Relaxed structures from a DFT study of W substituting for Al at the Σ3 (112)[1-10] symmetric tilt grain boundary in CsCl-type RuAl

They can include metastable forms and reference structures, such as a clean host or a free molecule. Learned potentials proposed many of the starting structures, and made any amorphous part.

A slab (Al87Ru88W, net moment 6 μB), relaxed in r2SCAN with the first 24 atoms held:
176
Lattice="8.4373 5.1668 0 -8.4373 5.1668 0 0 0 38.54" pbc="T T F"
Al -1.054 2.571 17.3
Al 3.165 2.571 17.3
Al -1.054 7.738 17.3
Al 3.165 7.738 17.3
Ru -5.272 5.135 17.399
Ru -1.054 5.135 17.399
Ru 3.165 5.136 17.399
Ru 7.383 5.135 17.399
Al 1.055 0.956 18.665
Ru -3.163 3.521 18.657
Ru 1.055 3.522 18.657
Ru 5.274 3.521 18.657
Al -3.163 6.123 18.665
Al 1.055 6.123 18.665
Al 5.274 6.123 18.665
Ru 1.055 8.688 18.657
Ru -5.272 5.139 19.915
Ru -1.054 5.139 19.915
Ru 3.165 5.139 19.915
Ru 7.383 5.139 19.915
Al -1.054 2.576 20.02
Al 3.165 2.576 20.02
Al -1.054 7.743 20.02
Al 3.165 7.743 20.02
Al -3.186 2.545 6.517
Al 1.077 2.546 6.518
Ru -7.4 5.129 6.515
Ru 5.294 5.128 6.512
Ru -3.115 5.183 6.467
Ru 1.006 5.183 6.467
Al -3.145 7.724 6.469
Al 1.032 7.724 6.466
Ru -5.299 3.501 7.556
Ru -1.055 3.46 7.575
Ru 3.187 3.501 7.558
W -1.054 6.042 7.593
Al -5.274 6.078 7.633
Al 3.169 6.076 7.631
Ru -1.055 8.66 7.57
Al -1.055 0.9 7.662
Al -3.19 4.299 8.847
Al 1.081 4.298 8.848
Ru 1.053 1.724 8.871
Al 5.266 4.317 8.883
Ru -3.176 6.908 8.867
Ru 1.067 6.907 8.864
Ru 5.275 6.892 8.873
Al 1.063 9.482 8.885
Al -1.054 2.586 10.043
Al 3.146 2.617 10.037
Ru -1.055 5.18 10.019
Al -1.053 7.772 10.047
Al 3.184 7.784 10.037
Ru -5.267 5.189 10.061
Ru 3.158 5.189 10.062
Ru 7.383 5.162 10.076
Al 1.057 0.859 11.297
Ru 5.271 3.439 11.28
Ru -3.151 3.452 11.271
Ru 1.042 3.451 11.271
Al -3.162 6.026 11.294
Al 1.054 6.026 11.293
Al 5.273 6.027 11.297
Ru 1.058 8.604 11.28
Ru -1.054 1.722 12.483
Al -5.269 4.317 12.491
Al -1.055 4.304 12.513
Al 3.16 4.316 12.492
Ru -5.271 6.9 12.478
Ru -1.054 6.884 12.475
Ru 3.164 6.898 12.478
Al -1.055 9.472 12.504
Al -3.163 2.571 13.726
Al 1.055 2.571 13.726
Ru -7.382 5.159 13.727
Ru -3.165 5.16 13.726
Ru 1.055 5.159 13.726
Ru 5.271 5.159 13.727
Al -3.161 7.736 13.731
Al 1.053 7.736 13.73
Al -1.056 0.872 14.91
Ru -5.273 3.45 14.92
Ru -1.055 3.447 14.926
Ru 3.164 3.45 14.921
Al -5.276 6.042 14.908
Al -1.056 6.039 14.91
Al 3.162 6.042 14.908
Ru -1.054 8.613 14.923
Al -3.165 4.267 16.139
Al 1.055 4.267 16.139
Al 5.273 4.267 16.141
Al 1.055 9.434 16.14
Ru 1.054 1.681 16.204
Ru -3.165 6.847 16.205
Ru 1.054 6.847 16.206
Ru 5.271 6.847 16.204
Ru 1.054 1.69 21.119
Ru -3.165 6.856 21.119
Ru 1.054 6.857 21.119
Ru 5.273 6.856 21.119
Al -3.164 4.277 21.177
Al 1.054 4.277 21.177
Al 5.273 4.277 21.177
Al 1.054 9.444 21.177
Al -1.056 0.877 22.4
Ru -5.273 3.458 22.395
Ru -1.055 3.458 22.395
Ru 3.164 3.458 22.395
Al -5.275 6.044 22.4
Al -1.056 6.044 22.4
Al 3.162 6.044 22.4
Ru -1.055 8.624 22.395
Al -3.164 2.584 23.592
Al 1.055 2.584 23.592
Ru -7.383 5.172 23.595
Ru -3.164 5.172 23.595
Ru 1.054 5.172 23.595
Ru 5.273 5.172 23.595
Al -3.164 7.751 23.592
Al 1.055 7.751 23.592
Ru -1.054 1.735 24.824
Al -5.273 4.319 24.824
Al -1.054 4.318 24.824
Al 3.164 4.319 24.824
Ru -5.272 6.902 24.824
Ru -1.054 6.902 24.824
Ru 3.165 6.902 24.824
Al -1.054 9.485 24.824
Al 1.056 0.861 26.032
Ru -3.163 3.444 26.049
Ru 1.056 3.444 26.049
Ru 5.274 3.444 26.049
Al -3.163 6.028 26.032
Al 1.056 6.028 26.032
Al 5.275 6.028 26.032
Ru 1.056 8.61 26.049
Al -1.053 2.589 27.25
Al 3.165 2.589 27.25
Ru -5.272 5.167 27.255
Ru -1.053 5.167 27.254
Ru 3.165 5.167 27.255
Ru 7.384 5.167 27.255
Al -1.053 7.756 27.251
Al 3.165 7.756 27.25
Ru 1.056 1.743 28.466
Al -3.162 4.339 28.51
Al 1.056 4.338 28.51
Al 5.276 4.339 28.51
Ru -3.163 6.909 28.466
Ru 1.056 6.909 28.466
Ru 5.274 6.909 28.466
Al 1.056 9.505 28.51
Al -1.054 0.859 29.638
Al -5.272 6.027 29.638
Al -1.054 6.026 29.638
Al 3.165 6.027 29.639
Ru -5.272 3.455 29.676
Ru -1.053 3.453 29.677
Ru 3.165 3.455 29.677
Ru -1.053 8.62 29.677
Al -3.163 2.675 30.885
Al 1.057 2.675 30.885
Al -3.163 7.842 30.885
Al 1.058 7.842 30.885
Ru -7.383 5.277 31.016
Ru -3.164 5.277 31.016
Ru 1.054 5.277 31.016
Ru 5.273 5.277 31.016
Ru -1.053 1.644 32.009
Al -5.274 4.207 32.041
Al -1.056 4.206 32.042
Al 3.163 4.207 32.041
Ru -5.272 6.811 32.01
Ru -1.053 6.811 32.009
Ru 3.166 6.812 32.01
Al -1.055 9.373 32.042

A slab (Al87Ru88W, net moment 5.5 μB), relaxed in r2SCAN with the first 24 atoms held:
176
Lattice="8.4373 5.1668 0 -8.4373 5.1668 0 0 0 38.54" pbc="T T F"
Al -1.054 2.571 17.3
Al 3.165 2.571 17.3
Al -1.054 7.738 17.3
Al 3.165 7.738 17.3
Ru -5.272 5.135 17.399
Ru -1.054 5.135 17.399
Ru 3.165 5.136 17.399
Ru 7.383 5.135 17.399
Al 1.055 0.956 18.665
Ru -3.163 3.521 18.657
Ru 1.055 3.522 18.657
Ru 5.274 3.521 18.657
Al -3.163 6.123 18.665
Al 1.055 6.123 18.665
Al 5.274 6.123 18.665
Ru 1.055 8.688 18.657
Ru -5.272 5.139 19.915
Ru -1.054 5.139 19.915
Ru 3.165 5.139 19.915
Ru 7.383 5.139 19.915
Al -1.054 2.576 20.02
Al 3.165 2.576 20.02
Al -1.054 7.743 20.02
Al 3.165 7.743 20.02
Al -3.165 2.478 6.499
Al 1.054 2.478 6.499
Ru -7.38 5.083 6.529
Ru -3.161 5.083 6.529
Ru 1.057 5.083 6.529
Ru 5.276 5.083 6.529
Al -3.165 7.645 6.499
Al 1.054 7.645 6.499
Ru -5.274 3.549 7.522
Ru -1.055 3.549 7.522
Ru 3.164 3.55 7.522
Ru -1.055 8.716 7.522
Al -1.052 0.949 7.648
Al -5.271 6.116 7.648
Al -1.052 6.116 7.648
Al 3.166 6.116 7.648
Ru 1.057 1.723 8.864
Al -3.163 4.296 8.901
Al 1.056 4.296 8.901
Al 5.274 4.296 8.901
Ru -3.162 6.89 8.864
Ru 1.056 6.89 8.864
Ru 5.275 6.889 8.864
Al 1.055 9.463 8.901
Al -1.053 2.616 10.022
Al 3.166 2.617 10.023
Al -1.053 7.783 10.023
Al 3.166 7.783 10.022
Ru -5.272 5.186 10.065
Ru -1.054 5.186 10.065
Ru 3.165 5.186 10.065
Ru 7.383 5.186 10.065
Al 1.056 0.853 11.297
Ru -3.163 3.433 11.286
Ru 1.055 3.434 11.286
Ru 5.274 3.433 11.286
Al -3.163 6.02 11.297
Al 1.056 6.02 11.297
Al 5.275 6.02 11.297
Ru 1.055 8.6 11.286
Ru -1.054 1.73 12.478
Al -5.273 4.316 12.492
Al -1.054 4.316 12.492
Al 3.164 4.316 12.493
Ru -5.272 6.897 12.478
Ru -1.054 6.897 12.478
Ru 3.165 6.897 12.478
Al -1.054 9.483 12.493
Al -3.163 2.567 13.734
Al 1.056 2.567 13.734
Ru -7.383 5.158 13.729
Ru -3.164 5.158 13.729
Ru 1.054 5.157 13.729
Ru 5.273 5.158 13.729
Al -3.163 7.734 13.734
Al 1.056 7.734 13.734
Al -1.056 0.875 14.909
Ru -5.273 3.45 14.921
Ru -1.054 3.45 14.921
Ru 3.164 3.451 14.921
Al -5.275 6.042 14.909
Al -1.056 6.042 14.909
Al 3.163 6.042 14.909
Ru -1.054 8.617 14.921
Al -3.164 4.267 16.141
Al 1.054 4.267 16.141
Al 5.273 4.267 16.141
Al 1.055 9.434 16.141
Ru 1.054 1.681 16.205
Ru -3.165 6.847 16.205
Ru 1.054 6.847 16.205
Ru 5.272 6.847 16.205
Ru 1.054 1.689 21.119
Ru -3.166 6.856 21.118
Ru 1.054 6.855 21.118
Ru 5.273 6.856 21.119
Al -3.164 4.276 21.178
Al 1.054 4.276 21.177
Al 5.272 4.276 21.177
Al 1.054 9.443 21.176
Al -1.057 0.878 22.403
Ru -5.273 3.458 22.396
Ru -1.055 3.456 22.397
Ru 3.163 3.457 22.396
Al -5.275 6.044 22.402
Al -1.057 6.041 22.394
Al 3.162 6.044 22.401
Ru -1.055 8.625 22.396
Al -3.163 2.582 23.594
Al 1.054 2.582 23.594
Ru -7.383 5.17 23.593
Ru -3.165 5.17 23.596
Ru 1.054 5.17 23.596
Ru 5.272 5.171 23.594
Al -3.166 7.748 23.587
Al 1.056 7.748 23.586
Ru -1.054 1.735 24.827
Al -5.27 4.321 24.826
Al -1.055 4.316 24.829
Al 3.16 4.322 24.826
Ru -5.273 6.902 24.827
Ru -1.054 6.897 24.81
Ru 3.165 6.903 24.826
Al -1.056 9.488 24.829
Al 1.052 0.858 26.034
Ru 5.27 3.442 26.037
Al -3.159 6.028 26.034
Al 1.051 6.029 26.035
Al 5.278 6.024 26.033
Ru 1.059 8.61 26.037
Ru -3.165 3.441 26.054
Ru 1.057 3.442 26.053
Al -1.054 7.742 27.203
Al -1.053 2.587 27.256
Al 3.171 2.592 27.258
Ru -5.266 5.175 27.255
Ru -1.054 5.165 27.262
Ru 3.158 5.176 27.255
Ru 7.384 5.16 27.275
Al 3.158 7.759 27.257
Ru 1.054 1.736 28.473
Al -3.162 4.339 28.517
Al 1.055 4.339 28.517
Al 5.255 4.329 28.477
Ru -3.139 6.92 28.479
Ru 1.031 6.921 28.479
Ru 5.275 6.903 28.472
Al 1.075 9.496 28.477
Al -5.249 6.043 29.638
Al 3.142 6.043 29.637
Al -1.054 0.915 29.659
Ru -5.269 3.459 29.676
Ru -1.054 3.469 29.686
Ru 3.16 3.46 29.677
Al -1.054 6.029 29.661
Ru -1.055 8.644 29.686
Al -3.145 2.651 30.896
Al 1.039 2.651 30.898
Al -3.221 7.795 30.924
Al 1.113 7.795 30.925
Ru -7.393 5.216 31
Ru 5.284 5.216 31
Ru -3.175 5.263 31.02
Ru 1.066 5.265 31.021
Al -5.261 4.178 32.046
Al 3.152 4.178 32.046
Al -1.055 4.29 32.036
Ru -5.327 6.774 32.022
Ru 3.222 6.773 32.021
Ru -1.055 6.954 32.044
W -1.054 9.432 31.961
Ru -1.054 1.679 32.09
